Relaxed point defects in Lu2Ge2O7 (C2/m)

Each is one defect in a periodic cell, named by the atoms that it adds and removes. Nearby atoms may have rearranged, and its site needn't be the most stable one. Unless it was free, the lattice is the bulk crystal's, which may come from another functional.

N in place of one O atom (Ge12Lu12NO41, charge -1), loosely relaxed in r2SCAN:
66
Lattice="2.1451 0 -9.6706 1.0725 -8.9902 -4.8353 -10.2933 -4.4951 -0.0253" pbc="T T T"
O -5.569 -11.976 -13.461
O -2.206 -10.426 -13.441
O 0.227 -9.04 -13.212
Ge -2.49 -8.928 -12.543
O -4.247 -8.664 -12.505
N -7.576 -12.737 -11.686
Ge -5.814 -8.901 -11.709
Ge 1.042 -8.863 -11.639
O 1.843 -4.552 -11.02
O -1.895 -8.958 -10.899
O 0.386 -7.451 -10.764
O -5.901 -10.35 -10.719
O -6.155 -7.47 -10.722
O -2.78 -5.923 -10.663
Lu -8.086 -10.929 -9.957
Lu -4.645 -11.822 -9.715
Lu -8.141 -7.324 -9.667
Lu -1.265 -1.774 -9.675
Lu -1.38 -7.187 -9.551
Lu -4.811 -6.141 -9.642
O -6.633 -12.017 -8.681
O 0.324 -6.07 -8.654
O -3.285 -10.51 -8.648
O -3.522 -7.604 -8.638
O -6.908 -5.832 -8.621
O 0.122 -3.132 -8.636
O -7.665 -9.079 -8.454
O -4.297 -4.435 -8.406
O -1.016 -8.962 -8.306
Ge -3.618 -9.075 -7.67
Ge -0.084 -4.637 -7.722
Ge -7.128 -4.364 -7.592
O -1.818 -4.998 -7.5
O -5.212 -9.301 -6.927
Ge -3.453 -4.594 -6.874
Ge -6.969 -9.072 -6.849
Ge -0.041 -9.035 -6.835
O -2.671 -9.04 -6.178
O -6.015 -4.557 -6.199
O 0.63 -4.499 -6.122
O -7.234 -7.56 -5.956
O -7.362 -10.486 -5.874
O -3.774 -6.046 -5.922
O -3.595 -3.145 -5.871
O -0.356 -1.388 -5.893
O -0.237 -7.603 -5.823
Lu -5.813 -11.674 -4.87
Lu -2.31 -7.302 -4.883
Lu -5.76 -6.313 -4.863
Lu 1.054 -2.725 -4.858
Lu -2.342 -1.68 -4.853
Lu -9.242 -10.735 -4.744
O -7.739 -5.957 -3.886
O -1.05 -5.868 -3.869
O -4.223 -7.491 -3.808
O -0.938 -2.984 -3.807
O -8.937 -8.944 -3.511
O -5.338 -4.557 -3.533
Ge -8.063 -4.499 -2.941
Ge -1.219 -4.442 -2.851
O 0.475 -0.136 -2.765
O -2.844 -4.265 -2.181
Ge -4.576 -4.481 -1.951
O -7.34 -4.458 -1.341
O -4.911 -3.02 -1.02
O -1.375 -1.493 -1.02

N in place of one O atom (Ge12Lu12NO41, charge +1, atomic moments summing to 1.4 μB), loosely relaxed in r2SCAN:
66
Lattice="2.1451 0 -9.6706 1.0725 -8.9902 -4.8353 -10.2933 -4.4951 -0.0253" pbc="T T T"
O -5.691 -11.996 -13.539
O -2.268 -10.44 -13.484
O 0.239 -9.006 -13.261
Ge -2.487 -8.996 -12.5
O -4.048 -8.966 -11.687
Ge -5.831 -9.012 -11.637
Ge 0.749 -8.988 -11.585
O -1.391 -8.99 -11.085
O 1.821 -4.529 -11
O -6.147 -10.478 -10.714
O -6.175 -7.528 -10.749
O 0.748 -7.48 -10.691
O -2.73 -5.965 -10.708
Lu -4.699 -11.724 -9.663
Lu -4.728 -6.291 -9.723
Lu 2.117 -2.766 -9.72
Lu -1.305 -1.76 -9.705
Lu -8.121 -10.72 -9.648
Lu -1.274 -7.196 -9.643
O -3.245 -10.453 -8.653
O -3.267 -7.516 -8.658
O -6.753 -6.004 -8.678
O 0.144 -3.007 -8.655
O -6.691 -12.019 -8.632
O 0.169 -5.957 -8.617
O -7.831 -8.958 -8.365
O -0.924 -8.972 -8.375
O -4.608 -4.498 -8.282
Ge -6.757 -4.498 -7.781
Ge -3.541 -8.983 -7.725
O -1.95 -4.512 -7.67
Ge -0.169 -4.471 -7.729
O -5.266 -8.991 -7.401
N 1.608 0 -7.252
Ge -6.928 -8.964 -6.863
Ge -3.515 -4.488 -6.865
Ge -0.088 -8.988 -6.827
O -2.751 -8.992 -6.16
O -6.24 -4.48 -6.108
O 0.554 -4.461 -6.13
O -7.226 -10.422 -5.912
O -7.21 -7.526 -5.883
O -0.375 -7.526 -5.884
O -3.765 -5.929 -5.88
O -3.738 -3.044 -5.882
O -0.312 -1.49 -5.827
Lu -5.816 -11.73 -4.897
Lu -2.364 -7.26 -4.858
Lu 1.048 -6.21 -4.884
Lu -9.192 -7.271 -4.811
Lu -5.78 -6.227 -4.84
Lu -2.332 -1.759 -4.796
O -4.379 -7.555 -3.813
O -7.763 -5.963 -3.812
O -0.935 -5.959 -3.815
O -0.913 -3.063 -3.786
O -8.695 -9.023 -3.566
O -5.406 -4.493 -3.535
Ge -8.055 -4.5 -2.872
Ge -1.219 -4.52 -2.837
O 0.534 -0.015 -2.436
O -2.888 -4.465 -2.324
Ge -4.607 -4.498 -1.974
O -7.232 -4.514 -1.318
O -1.458 -1.465 -1.064
O -4.906 -3.032 -1.042

N in place of one O atom (Ge12Lu12NO41, atomic moments summing to 0.7 μB), loosely relaxed in r2SCAN:
66
Lattice="2.1451 0 -9.6706 1.0725 -8.9902 -4.8353 -10.2933 -4.4951 -0.0253" pbc="T T T"
O -5.684 -11.989 -13.492
O -2.141 -10.472 -13.458
O 0.306 -9.048 -13.232
Ge -2.485 -8.987 -12.561
O -4.25 -8.892 -12.537
Ge -5.825 -8.961 -11.72
N -7.523 -12.956 -11.623
Ge 0.963 -8.915 -11.609
O 1.88 -4.562 -11.021
O -1.821 -8.961 -10.941
O 0.483 -7.436 -10.766
O -5.964 -10.404 -10.726
O -6.098 -7.51 -10.746
O -2.796 -5.934 -10.693
Lu -8.089 -10.857 -9.824
Lu -4.658 -11.821 -9.707
Lu -8.121 -7.326 -9.714
Lu -4.774 -6.171 -9.665
Lu -1.247 -1.803 -9.717
Lu -1.362 -7.177 -9.6
O -6.629 -12.033 -8.667
O -6.855 -5.896 -8.651
O 0.186 -3.085 -8.654
O -3.348 -10.465 -8.635
O -3.435 -7.561 -8.645
O 0.286 -6.028 -8.635
O -7.629 -9.067 -8.449
O -4.42 -4.441 -8.366
O -1.018 -8.951 -8.339
Ge -3.599 -9.012 -7.659
Ge -0.116 -4.566 -7.74
Ge -7.014 -4.436 -7.66
O -1.874 -4.78 -7.629
O -5.18 -8.963 -6.854
Ge -0.051 -9.02 -6.864
Ge -3.474 -4.547 -6.88
Ge -6.949 -8.995 -6.837
O -2.625 -9.046 -6.185
O -6.056 -4.58 -6.179
O 0.585 -4.46 -6.135
O -7.299 -10.444 -5.893
O -0.25 -7.579 -5.864
O -7.312 -7.507 -5.945
O -3.724 -5.996 -5.906
O -3.665 -3.096 -5.887
O -0.375 -1.405 -5.846
Lu -5.815 -11.68 -4.852
Lu -2.31 -7.308 -4.881
Lu -5.746 -6.339 -4.872
Lu 1.048 -6.187 -4.827
Lu 1.039 -2.725 -4.802
Lu -2.384 -1.691 -4.825
O -7.714 -5.971 -3.851
O -4.234 -7.537 -3.816
O -1.007 -5.937 -3.818
O -1.001 -3.04 -3.81
O -5.291 -4.568 -3.563
O -8.944 -8.959 -3.524
Ge -8.068 -4.511 -2.921
Ge -1.225 -4.49 -2.829
O 0.463 -0.113 -2.819
O -2.819 -4.353 -2.063
Ge -4.577 -4.487 -1.965
O -7.362 -4.454 -1.318
O -4.942 -3.011 -1.063
O -1.346 -1.487 -1.058

N in place of one O atom (Ge12Lu12NO41, charge +3, atomic moments summing to 1.6 μB), loosely relaxed in r2SCAN:
66
Lattice="2.1451 0 -9.6706 1.0725 -8.9902 -4.8353 -10.2933 -4.4951 -0.0253" pbc="T T T"
O -5.707 -11.98 -13.612
O -2.326 -10.446 -13.441
O 0.371 -8.992 -13.255
Ge -2.608 -9.004 -12.481
Ge -5.93 -9.036 -11.647
O -4.123 -8.768 -11.633
Ge 0.373 -8.964 -11.522
O -1.459 -8.998 -11.078
O 1.936 -4.577 -11.057
O -6.266 -7.534 -10.796
O -2.74 -5.957 -10.776
O -6.112 -10.525 -10.724
O 0.675 -7.455 -10.706
Lu -4.717 -6.411 -9.911
Lu 2.05 -2.766 -9.776
Lu -8.136 -10.755 -9.662
Lu -1.329 -1.738 -9.715
Lu -1.308 -7.104 -9.557
Lu -4.717 -11.568 -9.444
O -6.749 -6.051 -8.74
O 0.086 -3.009 -8.698
O -3.152 -10.438 -8.585
O -3.335 -7.471 -8.618
O 0.193 -5.958 -8.574
O -6.72 -12.034 -8.548
O -7.904 -8.933 -8.394
O -0.981 -8.932 -8.393
O -4.602 -4.479 -8.226
Ge -6.407 -4.511 -8.073
O -5.321 -9.331 -7.664
Ge -3.578 -8.96 -7.714
Ge -0.135 -4.445 -7.727
O -1.94 -4.592 -7.644
Ge -0.079 -9.009 -6.879
Ge -6.912 -8.945 -6.947
Ge -3.454 -4.466 -6.791
N -6.867 -4.475 -6.196
O -2.907 -8.954 -6.107
O -8.09 -4.544 -6.057
O 0.552 -4.379 -6.121
O -7.266 -10.373 -5.965
O -0.334 -7.55 -5.927
O -7.071 -7.515 -5.928
O -3.835 -5.904 -5.854
O -3.838 -3.029 -5.852
O -0.337 -1.455 -5.844
Lu -5.823 -11.622 -5.029
Lu -2.331 -7.265 -4.87
Lu 1.022 -6.156 -4.931
Lu -9.164 -7.2 -4.814
Lu -5.716 -6.31 -4.723
Lu -2.319 -1.8 -4.739
O -0.967 -5.921 -3.868
O -4.323 -7.581 -3.759
O -0.887 -3.062 -3.777
O -7.64 -6.006 -3.73
O -8.664 -9.008 -3.622
O -5.301 -4.461 -3.587
Ge -8.097 -4.547 -2.842
Ge -1.199 -4.52 -2.838
O 0.473 -0.336 -2.655
O -2.793 -4.41 -2.098
Ge -4.54 -4.472 -1.996
O -7.349 -4.508 -1.247
O -4.941 -3.007 -1.093
O -1.539 -1.458 -1.105

N in place of one O atom (Ge12Lu12NO41, charge +2, atomic moments summing to 0.8 μB), loosely relaxed in r2SCAN:
66
Lattice="2.1451 0 -9.6706 1.0725 -8.9902 -4.8353 -10.2933 -4.4951 -0.0253" pbc="T T T"
O -5.725 -12.01 -13.618
O -2.297 -10.442 -13.459
O 0.371 -8.99 -13.27
Ge -2.576 -8.99 -12.513
Ge -5.906 -9.018 -11.654
O -4.106 -8.812 -11.689
Ge 0.417 -8.969 -11.534
O -1.442 -8.984 -11.098
O 1.924 -4.572 -11.043
O -6.111 -10.509 -10.74
O -6.236 -7.549 -10.747
O 0.671 -7.453 -10.718
O -2.732 -5.943 -10.738
Lu -4.747 -6.349 -9.85
Lu -8.109 -10.787 -9.682
Lu 2.074 -2.77 -9.737
Lu -1.31 -1.744 -9.733
Lu -1.311 -7.122 -9.557
Lu -4.727 -11.67 -9.546
O -6.771 -5.988 -8.765
O 0.085 -3.025 -8.696
O -3.211 -10.452 -8.644
O -3.338 -7.488 -8.637
O 0.215 -5.985 -8.589
O -6.669 -11.997 -8.519
O -7.917 -8.961 -8.375
O -1.001 -8.952 -8.382
O -4.618 -4.481 -8.236
Ge -6.468 -4.497 -7.923
Ge -3.589 -8.982 -7.737
O -1.917 -4.675 -7.67
Ge -0.111 -4.475 -7.735
O -5.332 -9.252 -7.603
Ge -6.935 -8.953 -6.917
Ge -0.062 -8.999 -6.885
Ge -3.442 -4.498 -6.839
O -2.87 -8.973 -6.142
N -6.846 -4.499 -6.093
O 0.549 -4.387 -6.116
O -8.161 -4.58 -6.037
O -7.274 -10.375 -5.927
O -7.116 -7.518 -5.913
O -0.329 -7.538 -5.934
O -3.833 -5.921 -5.883
O -3.794 -3.059 -5.888
O -0.378 -1.486 -5.874
Lu -5.85 -11.649 -4.984
Lu -2.342 -7.265 -4.892
Lu 1.021 -6.159 -4.889
Lu -9.155 -7.157 -4.839
Lu -5.754 -6.265 -4.757
Lu -2.338 -1.799 -4.756
O -1.004 -5.905 -3.86
O -4.324 -7.562 -3.793
O -0.888 -3.041 -3.781
O -7.63 -6.047 -3.66
O -8.695 -8.975 -3.61
O -5.273 -4.478 -3.559
Ge -8.075 -4.533 -2.867
Ge -1.202 -4.494 -2.829
O 0.473 -0.237 -2.743
O -2.794 -4.312 -2.089
Ge -4.54 -4.464 -1.966
O -7.336 -4.495 -1.269
O -4.951 -3.009 -1.055
O -1.485 -1.447 -1.097
